Relaxed structures: Pm-3m ScF3(110) on R-3 CaSnF6(01-12)

4 cells of ScF3(110) on 3 of CaSnF6(01-12), with [1-10] along [01-1-1]; the film is strained by +3.3% and −3.7% in the plane and −0.6% along its normal. The learned potential PET-MAD placed the film on the substrate, for up to three pairs of terminations. DFT then relaxed up to 6 Å on each side of the interface, with the rest of the substrate held and the rest of the film rigid, and the same atoms of each slab alone.

The interface (15 Ca, 174 F, 28 Sc and 15 Sn atoms), relaxed in r2SCAN+rVV10:
232
Lattice="0 5.8886 0 -15.5289 0 0 0 0 53.76" pbc="T T F"
F -12.015 5.85 7.276
F -6.839 5.85 7.276
F -1.663 5.85 7.276
F -13.766 3.859 8.393
F -8.59 3.859 8.393
F -3.414 3.859 8.393
F -14.498 0.696 8.457
F -9.321 0.696 8.457
F -4.145 0.696 8.457
Sn -12.88 5.557 8.963
Sn -7.704 5.557 8.963
Sn -2.528 5.557 8.963
Ca -15.464 2.577 9.08
Ca -10.288 2.577 9.08
Ca -5.112 2.577 9.08
F -12.09 1.381 9.619
F -6.913 1.381 9.619
F -1.737 1.381 9.619
F -11.345 4.454 9.585
F -6.168 4.454 9.585
F -0.992 4.454 9.585
F -13.644 5.275 10.774
F -8.467 5.275 10.774
F -3.291 5.275 10.774
F -14.715 2.3 11.131
F -9.539 2.3 11.131
F -4.363 2.3 11.131
F -11.152 0.304 12.313
F -5.976 0.304 12.313
F -0.799 0.304 12.313
F -11.938 3.021 12.322
F -6.762 3.021 12.322
F -1.585 3.021 12.322
Sn -10.353 2.008 12.906
Sn -5.176 2.008 12.906
Sn 0 2.008 12.906
Ca -12.941 4.952 12.906
Ca -7.764 4.952 12.906
Ca -2.588 4.952 12.906
F -13.934 0.998 13.496
F -8.758 0.998 13.496
F -3.581 0.998 13.496
F -14.728 3.715 13.502
F -9.552 3.715 13.502
F -4.375 3.715 13.502
F -11.147 1.703 14.692
F -5.97 1.703 14.692
F -0.794 1.703 14.692
F -12.147 4.588 14.984
F -6.971 4.588 14.984
F -1.794 4.588 14.984
F -13.742 2.576 16.174
F -8.566 2.576 16.174
F -3.389 2.576 16.174
F -14.536 5.292 16.18
F -9.36 5.292 16.18
F -4.183 5.292 16.18
Ca -10.353 1.338 16.769
Ca -5.176 1.338 16.769
Ca 0 1.338 16.769
Sn -12.941 4.283 16.769
Sn -7.764 4.283 16.769
Sn -2.588 4.283 16.769
F -12.14 0.101 17.364
F -6.963 0.101 17.364
F -1.787 0.101 17.364
F -11.346 3.274 17.359
F -6.169 3.274 17.359
F -0.993 3.274 17.359
F -13.735 3.978 18.554
F -8.558 3.978 18.554
F -3.382 3.978 18.554
F -14.735 0.974 18.846
F -9.559 0.974 18.846
F -4.382 0.974 18.846
F -11.948 1.678 20.042
F -6.771 1.678 20.042
F -1.595 1.678 20.042
F -11.154 4.851 20.036
F -5.978 4.851 20.036
F -0.801 4.851 20.036
Sn -10.353 0.669 20.632
Sn -5.176 0.669 20.632
Sn 0 0.669 20.632
Ca -12.941 3.614 20.632
Ca -7.764 3.614 20.632
Ca -2.588 3.614 20.632
F -8.717 5.57 21.13
F -14.778 2.395 21.191
F -9.567 2.4 21.187
F -4.357 2.362 21.223
F -3.579 5.552 21.207
F -13.952 5.549 21.252
F -5.964 0.397 22.412
F -0.785 0.408 22.425
F -10.974 0.381 22.469
F -12.56 2.826 22.689
F -7.037 3.271 22.705
F -1.845 3.273 22.769
F -4.288 4.015 23.743
F -3.41 1.306 23.919
F -8.658 1.361 24.041
F -9.336 4.111 24.08
F -14.721 3.975 24.214
F -12.215 4.861 24.357
Ca -5.171 0.074 24.486
Sn -7.761 3.026 24.511
Sn -2.76 3.052 24.507
Ca -0.208 0.115 24.55
Sn -12.988 3.096 24.581
F -13.923 1.38 24.688
Ca -10.369 0.136 24.853
F -6.177 1.978 25.022
F -11.306 2.227 25.101
F -6.822 4.654 25.082
F -2.016 4.781 25.05
F -1.248 2.066 25.304
F -3.813 2.995 26.224
F -8.328 2.871 26.421
F -4.259 5.686 26.493
F -13.23 3.402 26.574
F -15.394 5.354 26.63
F -8.878 5.582 26.559
F -11.659 5.654 26.735
F -6.238 4.355 27.818
F -2.204 4.106 27.942
Sc -8.271 4.335 27.922
Sc -4.23 4.319 27.87
Sc -12.084 4.375 28.103
F -10.19 3.775 28.162
Sc -0.266 4.404 28.231
F -13.943 4.76 28.839
F -0.157 2.621 29.119
F -12.319 2.647 29.185
F -4.365 2.748 29.171
F -7.95 2.817 29.272
F -4.102 5.73 29.316
F -8.277 5.787 29.317
F -0.818 5.806 29.448
F -11.606 5.735 29.476
F -13.97 1.167 30.717
F -6.186 1.256 30.706
Sc -12.004 1.389 30.701
Sc -8.143 1.405 30.679
Sc -4.248 1.384 30.668
Sc -0.373 1.403 30.743
F -10.075 1.693 30.703
F -2.311 1.695 30.716
F -12.02 2.873 32.087
F -8.137 2.873 32.087
F -4.255 2.873 32.087
F -0.373 2.873 32.087
F -12.02 5.817 32.087
F -8.137 5.817 32.087
F -4.255 5.817 32.087
F -0.373 5.817 32.087
F -13.961 4.345 33.504
Sc -12.02 4.345 33.504
F -10.078 4.345 33.504
Sc -8.137 4.345 33.504
F -6.196 4.345 33.504
Sc -4.255 4.345 33.504
F -2.314 4.345 33.504
Sc -0.373 4.345 33.504
F -12.02 2.873 34.921
F -8.137 2.873 34.921
F -4.255 2.873 34.921
F -0.373 2.873 34.921
F -12.02 5.817 34.921
F -8.137 5.817 34.921
F -4.255 5.817 34.921
F -0.373 5.817 34.921
F -13.961 1.401 36.338
Sc -12.02 1.401 36.338
F -10.078 1.401 36.338
Sc -8.137 1.401 36.338
F -6.196 1.401 36.338
Sc -4.255 1.401 36.338
F -2.314 1.401 36.338
Sc -0.373 1.401 36.338
F -12.02 2.873 37.755
F -8.137 2.873 37.755
F -4.255 2.873 37.755
F -0.373 2.873 37.755
F -12.02 5.817 37.755
F -8.137 5.817 37.755
F -4.255 5.817 37.755
F -0.373 5.817 37.755
F -13.961 4.345 39.172
Sc -12.02 4.345 39.172
F -10.078 4.345 39.172
Sc -8.137 4.345 39.172
F -6.196 4.345 39.172
Sc -4.255 4.345 39.172
F -2.314 4.345 39.172
Sc -0.373 4.345 39.172
F -12.02 2.873 40.589
F -8.137 2.873 40.589
F -4.255 2.873 40.589
F -0.373 2.873 40.589
F -12.02 5.817 40.589
F -8.137 5.817 40.589
F -4.255 5.817 40.589
F -0.373 5.817 40.589
F -13.958 1.409 41.874
F -10.076 1.409 41.874
F -6.193 1.409 41.874
F -2.311 1.409 41.874
Sc -12.017 1.401 41.968
Sc -8.135 1.401 41.968
Sc -4.252 1.401 41.968
Sc -0.37 1.401 41.968
F -12.02 0.055 43.456
F -8.138 0.055 43.456
F -4.255 0.055 43.456
F -0.373 0.055 43.456
F -12.019 2.696 43.493
F -8.137 2.696 43.493
F -4.254 2.696 43.493
F -0.372 2.696 43.493
F -13.957 4.309 44.34
F -10.075 4.309 44.34
F -6.193 4.309 44.34
F -2.311 4.309 44.34
Sc -12.017 4.341 44.638
Sc -8.134 4.341 44.638
Sc -4.252 4.341 44.638
Sc -0.37 4.341 44.638
F -12.023 4.423 46.464
F -8.141 4.423 46.464
F -4.259 4.423 46.464
F -0.377 4.423 46.464

The strained slab of Pm-3m ScF3(110) alone (84 F and 28 Sc atoms), relaxed in r2SCAN+rVV10:
112
Lattice="0 5.8886 0 -15.5289 0 0 0 0 33.6" pbc="T T F"
F -12.035 4.333 6.73
F -8.12 4.313 6.731
F -4.273 4.305 6.729
F -0.354 4.31 6.729
Sc -12.019 4.343 8.542
Sc -8.134 4.343 8.543
Sc -4.254 4.346 8.542
Sc -0.37 4.341 8.541
F -13.959 3.89 8.832
F -6.194 3.896 8.838
F -10.077 4.804 8.796
F -2.311 4.808 8.788
F -4.608 0.094 9.648
F -12.376 0.082 9.659
F -7.78 0.086 9.656
F -0.013 0.083 9.658
F -11.648 2.724 9.666
F -8.505 2.727 9.669
F -3.882 2.737 9.678
F -0.743 2.727 9.669
Sc -12.018 1.401 11.129
Sc -8.137 1.4 11.13
Sc -4.252 1.401 11.129
Sc -0.372 1.4 11.129
F -10.078 1.082 11.172
F -2.312 1.076 11.167
F -13.96 1.718 11.163
F -6.194 1.711 11.169
F -12.019 2.872 12.516
F -8.137 2.872 12.516
F -4.255 2.872 12.516
F -0.372 2.872 12.516
F -12.019 5.816 12.516
F -8.137 5.816 12.516
F -4.255 5.816 12.516
F -0.372 5.816 12.516
F -13.96 4.344 13.933
Sc -12.019 4.344 13.933
F -10.078 4.344 13.933
Sc -8.137 4.344 13.933
F -6.196 4.344 13.933
Sc -4.255 4.344 13.933
F -2.313 4.344 13.933
Sc -0.372 4.344 13.933
F -12.019 2.872 15.35
F -8.137 2.872 15.35
F -4.255 2.872 15.35
F -0.372 2.872 15.35
F -12.019 5.816 15.35
F -8.137 5.816 15.35
F -4.255 5.816 15.35
F -0.372 5.816 15.35
F -13.96 1.4 16.767
Sc -12.019 1.4 16.767
F -10.078 1.4 16.767
Sc -8.137 1.4 16.767
F -6.196 1.4 16.767
Sc -4.255 1.4 16.767
F -2.313 1.4 16.767
Sc -0.372 1.4 16.767
F -12.019 2.872 18.184
F -8.137 2.872 18.184
F -4.255 2.872 18.184
F -0.372 2.872 18.184
F -12.019 5.816 18.184
F -8.137 5.816 18.184
F -4.255 5.816 18.184
F -0.372 5.816 18.184
F -13.96 4.344 19.601
Sc -12.019 4.344 19.601
F -10.078 4.344 19.601
Sc -8.137 4.344 19.601
F -6.196 4.344 19.601
Sc -4.255 4.344 19.601
F -2.313 4.344 19.601
Sc -0.372 4.344 19.601
F -12.019 2.872 21.018
F -8.137 2.872 21.018
F -4.255 2.872 21.018
F -0.372 2.872 21.018
F -12.019 5.816 21.018
F -8.137 5.816 21.018
F -4.255 5.816 21.018
F -0.372 5.816 21.018
F -13.957 1.408 22.303
F -10.075 1.408 22.303
F -6.193 1.408 22.303
F -2.311 1.408 22.303
Sc -12.017 1.4 22.397
Sc -8.134 1.4 22.397
Sc -4.252 1.4 22.397
Sc -0.37 1.4 22.397
F -12.02 0.055 23.886
F -8.137 0.055 23.886
F -4.255 0.055 23.886
F -0.373 0.055 23.886
F -12.018 2.696 23.923
F -8.136 2.696 23.923
F -4.254 2.696 23.923
F -0.372 2.696 23.923
F -13.957 4.309 24.769
F -10.075 4.309 24.769
F -6.192 4.309 24.769
F -2.31 4.309 24.769
Sc -12.016 4.34 25.067
Sc -8.134 4.34 25.067
Sc -4.252 4.34 25.067
Sc -0.37 4.34 25.067
F -12.023 4.422 26.893
F -8.141 4.422 26.893
F -4.258 4.422 26.893
F -0.376 4.422 26.893
